Relaxed surfaces of TcCdSc22Se24S24 (P1)

Miller indices refer to the conventional cell with roughly a = 11.6 Å, b = 10.3 Å, c = 14.0 Å, alpha = 71.8°, beta = 77.7°, gamma = 88.1°. A slab's termination, or an adsorbate's site, needn't be the most stable one. Unless it was free, the lattice is the bulk crystal's, which may come from another functional.

A (011) slab (2 Cd, 48 S, 44 Sc, 48 Se and 2 Tc atoms, net moment 6 μB), relaxed in r2SCAN with the first 72 atoms held:
144
Lattice="11.6006 0 0 2.6596 14.3557 0 0 0 32.0713" pbc="T T F"
S 6.72 1.229 12.442
S 7.973 8.236 12.444
S 11.953 8.184 12.408
S 2.829 1.249 12.461
S 10.604 1.275 12.528
S 4.198 8.304 12.461
Se 2.147 5.316 12.893
Se 5.962 5.283 12.904
Se 9.819 5.286 12.877
Se 7.291 12.592 12.944
Sc 4.8 2.727 13.138
Sc 0.967 2.82 13.14
Sc 8.635 2.795 13.093
Sc 9.995 9.578 13.172
Sc 2.248 9.758 13.181
Sc 6.149 9.832 13.168
Se 3.263 12.739 13.177
Se 11.431 12.802 13.278
Sc 11.853 6.594 14.547
Sc 5.389 13.926 14.535
Sc 9.245 13.928 14.535
Tc 13.178 14.313 14.515
Sc 7.944 6.605 14.557
Sc 4.109 6.663 14.562
Se 11.853 10.933 14.648
Se 4.215 11.191 14.716
Se 8.156 11.181 14.668
Se 2.949 4.094 14.792
Se 6.785 4.067 14.796
Se 10.659 4.115 14.785
S 4.694 1.085 15.249
S 8.582 1.195 15.235
S 6.063 8.158 15.249
S 0.857 1.215 15.265
S 2.175 8.124 15.254
S 9.918 8.055 15.251
S 13.413 13.47 16.807
S 5.681 13.355 17.077
S 9.575 13.354 17.052
S 12.094 6.145 17.184
S 4.34 6.196 17.192
S 8.197 6.175 17.204
Se 2.275 3.169 17.647
Se 6.133 3.17 17.64
Se 11.285 10.141 17.595
Se 3.646 10.215 17.566
Se 7.48 10.299 17.564
Se 10.002 3.199 17.653
Sc 1.15 0.521 17.823
Sc 5.014 0.491 17.809
Sc 8.872 0.515 17.786
Sc 2.407 7.691 17.906
Sc 6.301 7.714 17.876
Sc 10.198 7.662 17.936
Cd 13.378 11.713 18.97
Sc 11.984 4.494 19.248
Sc 9.484 11.64 19.167
Sc 5.599 11.654 19.19
Sc 4.252 4.511 19.257
Sc 8.107 4.507 19.252
Se 3.14 1.831 19.423
Se 6.979 1.808 19.409
Se 10.828 1.793 19.396
Se 12.096 8.94 19.507
Se 4.452 9.064 19.489
Se 8.252 9.076 19.475
S 11.421 13.165 19.821
S 7.573 13.149 19.865
S 3.726 13.21 19.871
S 2.353 6.009 20.008
S 6.21 6.019 19.984
S 10.098 5.992 20.05
S 10.43 4.033 7.338
S 6.559 3.517 7.747
S 2.678 3.52 7.752
S 11.673 10.657 7.843
Se 0.327 0.073 7.913
S 3.927 10.697 7.852
S 7.814 10.696 7.883
Se 8.032 0.126 7.963
Se 4.157 0.211 7.985
Se 5.489 7.395 7.992
Se 1.733 7.483 8.127
Se 9.512 7.615 8.168
Sc 8.475 4.841 8.644
Sc 4.618 4.776 8.66
Sc 12.378 4.838 8.673
Sc 5.858 11.999 8.74
Sc 9.778 11.989 8.774
Sc 13.567 11.966 8.777
Cd 10.42 2.027 8.957
Sc 6.593 1.734 9.686
Sc 2.662 1.767 9.732
Sc 3.923 8.908 9.745
Sc 11.628 8.907 9.777
Sc 7.839 9.003 9.829
Se 6.515 6.489 9.946
Se 2.664 6.397 10.046
Se 11.561 13.603 10.017
Se 3.9 13.689 9.986
Se 7.745 13.703 10.009
Se 10.335 6.396 10.051
S 8.546 3.12 10.47
S 0.691 3.159 10.528
S 4.62 3.155 10.566
S 1.995 10.347 10.688
S 5.834 10.376 10.663
S 9.767 10.421 10.764
S 8.365 3.926 21.777
S 4.516 4.032 21.816
S 12.284 4.018 21.82
S 9.714 11.214 21.753
S 13.62 11.204 21.781
S 5.818 11.251 21.79
Se 6.517 0.722 22.334
Se 10.401 0.725 22.334
Se 2.663 0.77 22.324
Se 7.812 7.992 22.305
Se 3.872 8.082 22.349
Se 11.758 7.965 22.392
Sc 11.647 12.67 22.503
Sc 10.263 5.344 22.596
Sc 6.488 5.438 22.619
Sc 3.888 12.73 22.567
Sc 7.771 12.659 22.579
Sc 2.605 5.498 22.674
Tc 1.977 9.623 23.512
Sc 9.691 9.585 23.626
Sc 8.364 2.347 23.703
Sc 0.661 2.395 23.699
Sc 4.501 2.406 23.697
Sc 5.823 9.611 23.654
Se 8.694 6.902 24.259
Se 4.837 6.967 24.252
Se 6.193 14.121 24.325
Se 10.092 14.091 24.322
Se 12.786 7.234 24.434
Se 13.961 14.16 24.36
S 3.752 10.788 24.547
S 11.756 10.815 24.477
S 2.579 3.686 24.621
S 6.452 3.655 24.604
S 10.299 3.658 24.592
S 7.775 10.851 24.578

A (011) slab (2 Cd, 48 S, 44 Sc, 48 Se and 2 Tc atoms, net moment 6 μB), relaxed in r2SCAN with the first 72 atoms held:
144
Lattice="11.6006 0 0 2.6596 14.3557 0 0 0 31.8996" pbc="T T F"
S 10.398 3.5 11.849
S 2.666 3.385 12.119
S 6.561 3.384 12.094
S 11.739 10.531 12.226
S 3.985 10.581 12.235
S 7.842 10.561 12.247
Se 0.632 0.245 12.609
Se 8.27 0.171 12.638
Se 4.465 0.329 12.607
Se 1.92 7.555 12.689
Se 5.778 7.555 12.683
Se 9.647 7.585 12.695
Sc 8.517 4.901 12.829
Sc 4.659 4.877 12.852
Sc 12.396 4.907 12.865
Sc 5.946 12.1 12.919
Sc 13.653 12.077 12.948
Sc 9.843 12.047 12.979
Cd 10.363 1.743 14.013
Sc 2.584 1.684 14.232
Sc 6.469 1.67 14.209
Sc 3.897 8.896 14.299
Sc 7.751 8.893 14.295
Sc 11.629 8.88 14.291
Se 10.473 6.179 14.438
Se 2.785 6.217 14.465
Se 6.624 6.194 14.451
Se 11.741 13.326 14.55
Se 4.097 13.45 14.531
Se 7.897 13.462 14.518
S 0.712 3.24 14.914
S 4.558 3.179 14.907
S 8.406 3.195 14.863
S 5.855 10.405 15.027
S 1.998 10.395 15.05
S 9.743 10.378 15.093
S 6.72 1.229 16.841
S 7.973 8.236 16.843
S 11.953 8.184 16.807
S 2.829 1.249 16.86
S 10.604 1.275 16.927
S 4.198 8.304 16.861
Se 2.147 5.316 17.293
Se 5.962 5.283 17.303
Se 9.819 5.286 17.276
Se 7.291 12.592 17.343
Sc 4.8 2.727 17.537
Sc 0.967 2.82 17.54
Sc 8.635 2.795 17.492
Sc 9.995 9.578 17.571
Sc 2.248 9.758 17.58
Sc 6.149 9.832 17.567
Se 3.263 12.739 17.576
Se 11.431 12.802 17.678
Sc 11.853 6.594 18.946
Sc 5.389 13.926 18.934
Sc 9.245 13.928 18.934
Tc 13.178 14.313 18.914
Sc 7.944 6.605 18.956
Sc 4.109 6.663 18.961
Se 11.853 10.933 19.047
Se 4.215 11.191 19.115
Se 8.156 11.181 19.067
Se 2.949 4.094 19.191
Se 6.785 4.067 19.195
Se 10.659 4.115 19.184
S 4.694 1.085 19.648
S 8.582 1.195 19.634
S 6.063 8.158 19.648
S 0.857 1.215 19.664
S 2.175 8.124 19.654
S 9.918 8.055 19.65
S 2.431 5.734 7.484
S 6.337 5.732 7.515
S 10.188 5.762 7.514
S 11.579 12.728 7.466
S 3.782 12.844 7.504
S 7.603 12.757 7.502
Se 3.755 2.319 7.587
Se 9.207 9.581 7.705
Se 13.142 9.607 7.733
Se 5.35 9.572 7.758
Se 11.77 2.707 8.159
Se 8.411 2.911 8.177
Sc 4.362 6.982 8.409
Sc 8.197 7.119 8.385
Sc 12.172 7.074 8.395
Sc 9.616 13.872 8.406
Sc 5.709 14.108 8.406
Sc 13.448 14.055 8.484
Se 5.147 1.579 9.378
Sc 2.382 3.882 9.467
Tc 10.179 4.33 9.491
Sc 7.637 11.028 9.501
Sc 11.577 11.002 9.512
Sc 3.822 11.074 9.522
Sc 6.391 4.099 9.579
Se 8.706 1.139 9.734
Se 10.12 8.665 9.731
Se 6.227 8.634 9.791
Se 2.395 8.654 9.77
Se 1.073 1.294 9.874
S 4.327 5.383 10.299
S 12.113 5.538 10.331
S 9.598 12.394 10.326
S 5.734 12.512 10.333
S 13.456 12.463 10.346
S 8.3 5.618 10.357
S 13.383 13.476 21.204
S 5.687 13.395 21.432
S 9.56 13.413 21.427
S 12.036 6.091 21.499
S 4.326 6.231 21.544
S 8.162 6.233 21.553
Se 6.268 2.979 22.044
Se 7.619 10.122 22.016
Se 2.399 2.894 22.122
Se 10.12 2.966 22.071
Se 11.52 9.961 22.124
Se 3.705 9.951 22.235
Sc 1.054 0.434 22.311
Sc 4.958 0.493 22.347
Sc 8.845 0.446 22.361
Sc 2.272 7.546 22.397
Sc 6.238 7.691 22.441
Sc 10.175 7.591 22.481
Sc 9.532 11.753 23.319
Sc 12.003 4.517 23.438
Sc 4.311 4.601 23.426
Sc 8.134 4.595 23.417
Sc 5.673 11.79 23.378
Cd 13.457 11.803 23.366
Se 10.989 1.845 23.996
Se 7.161 1.928 23.998
Se 8.484 9.161 24.03
Se 3.409 1.997 24.089
Se 12.153 8.756 24.088
Se 4.812 9.261 24.224
S 11.423 13.049 24.241
S 2.341 5.798 24.35
S 7.624 13.053 24.254
S 3.818 13.163 24.26
S 10.086 5.753 24.401
S 6.222 5.864 24.369

A (010) slab (2 Cd, 48 S, 44 Sc, 48 Se and 2 Tc atoms, net moment 6 μB), relaxed in r2SCAN with the first 72 atoms held:
144
Lattice="11.6006 0 0 3.0146 13.6729 0 0 0 32.5512" pbc="T T F"
S 8.582 0.224 12.298
S 0.857 0.259 12.306
S 4.694 0.154 12.383
S 2.353 7.001 12.483
S 6.21 6.992 12.459
S 10.098 7.017 12.526
Tc 13.533 12.502 12.62
Se 2.275 3.314 12.705
Se 6.133 3.31 12.7
Se 10.002 3.34 12.689
Se 7.646 10.172 12.651
Se 3.618 10.438 12.721
Se 11.786 10.554 12.752
Sc 5.744 12.233 12.899
Sc 9.6 12.234 12.897
Sc 4.252 5.394 12.961
Sc 8.107 5.388 12.96
Sc 11.984 5.376 12.966
Sc 1.15 1.504 14.646
Sc 8.872 1.474 14.623
Sc 5.014 1.473 14.657
Sc 6.504 8.313 14.704
Sc 2.603 8.267 14.764
Se 6.979 3.528 14.921
Se 10.828 3.507 14.922
Se 3.14 3.554 14.916
Sc 10.35 8.131 14.881
Se 8.511 10.322 14.875
Se 4.57 10.363 14.903
S 13.768 13.455 14.868
Se 12.208 10.129 15.029
S 9.93 13.538 15.126
S 6.036 13.556 15.144
S 4.553 6.715 15.235
S 12.308 6.591 15.277
S 8.328 6.653 15.268
S 4.913 1.642 17.317
S 8.761 1.623 17.274
S 1.067 1.69 17.28
S 10.273 8.443 17.439
S 2.53 8.495 17.394
S 6.418 8.516 17.367
Se 2.502 4.831 17.594
Se 6.317 4.815 17.625
Se 10.174 4.799 17.602
Se 4.001 11.602 17.649
Se 7.835 11.661 17.59
Cd 13.733 13.655 17.648
Se 11.64 11.568 17.721
Sc 2.939 0.089 17.848
Sc 6.824 0.063 17.841
Sc 8.299 6.91 17.925
Sc 12.208 6.895 17.925
Sc 4.464 6.956 17.889
Sc 5.155 3.111 19.544
Sc 8.99 3.13 19.464
Sc 1.322 3.181 19.482
Sc 2.762 9.994 19.624
Sc 6.656 9.99 19.586
Sc 10.553 9.993 19.666
Se 3.304 5.24 19.815
Se 7.14 5.223 19.836
Se 11.015 5.251 19.795
Se 4.807 12.078 19.838
Se 8.607 12.078 19.82
Se 12.451 12 19.937
S 7.075 1.543 20.061
S 3.184 1.57 20.062
S 10.959 1.635 20.093
S 4.695 8.415 20.127
S 8.552 8.408 20.149
S 12.449 8.372 20.155
S 11.507 11.92 7.436
S 4.08 12.031 7.471
Se 9.735 1.47 7.587
Se 2.093 1.627 7.606
S 6.259 5.022 7.583
S 10.105 5.045 7.569
S 2.384 5.15 7.578
S 7.794 11.849 7.58
Se 5.851 1.48 7.673
Se 11.161 8.227 7.654
Se 7.364 8.28 7.67
Se 3.523 8.389 7.686
Cd 13.594 10.629 7.844
Sc 4.273 3.73 8.318
Sc 12.063 3.77 8.324
Sc 5.825 10.528 8.324
Sc 9.719 10.476 8.331
Sc 8.198 3.684 8.354
Sc 4.022 13.531 9.519
Sc 11.687 13.474 9.497
Sc 6.311 6.63 9.631
Sc 10.184 6.676 9.641
Sc 7.861 13.44 9.612
Sc 2.431 6.701 9.657
Se 2.874 1.919 9.845
Se 10.594 1.943 9.763
Se 12.023 8.734 9.815
Se 6.742 1.878 9.851
Se 4.387 8.713 9.881
Se 8.174 8.741 9.871
S 5.879 11.992 10.344
S 9.796 11.955 10.347
S 13.656 12.052 10.285
S 4.35 5.147 10.376
S 8.244 5.144 10.391
S 12.11 5.159 10.389
S 5.05 3.417 22.14
S 8.962 3.439 22.068
S 1.152 3.456 22.068
S 2.759 10.291 22.193
S 6.596 10.261 22.217
S 10.418 10.281 22.242
Tc 10.877 2.02 22.483
Se 8.05 13.49 22.526
Se 6.587 6.628 22.581
Sc 12.418 8.788 22.71
Sc 3.113 1.889 22.823
Sc 6.95 1.884 22.789
Se 3.965 13.662 22.815
Se 2.636 6.622 22.866
Sc 4.67 8.736 22.896
Sc 8.475 8.707 22.877
Se 9.121 0.061 22.96
Se 10.575 6.648 22.983
Sc 1.145 4.667 24.238
Sc 5.198 4.848 24.183
Sc 9.081 4.655 24.263
Sc 2.683 11.508 24.335
Sc 6.773 11.676 24.255
Sc 10.591 11.455 24.415
S 10.92 2.95 24.715
Se 5.854 0.03 24.767
Se 2.179 0.28 24.831
Se 7.405 6.875 24.814
S 7.074 3.354 24.907
S 3.19 3.516 24.912
Se 3.757 7.105 24.908
S 12.476 9.894 24.973
S 4.756 10.384 24.991
S 8.589 10.168 25.056
Se 10.99 6.443 25.327
Se 12.474 13.354 25.279
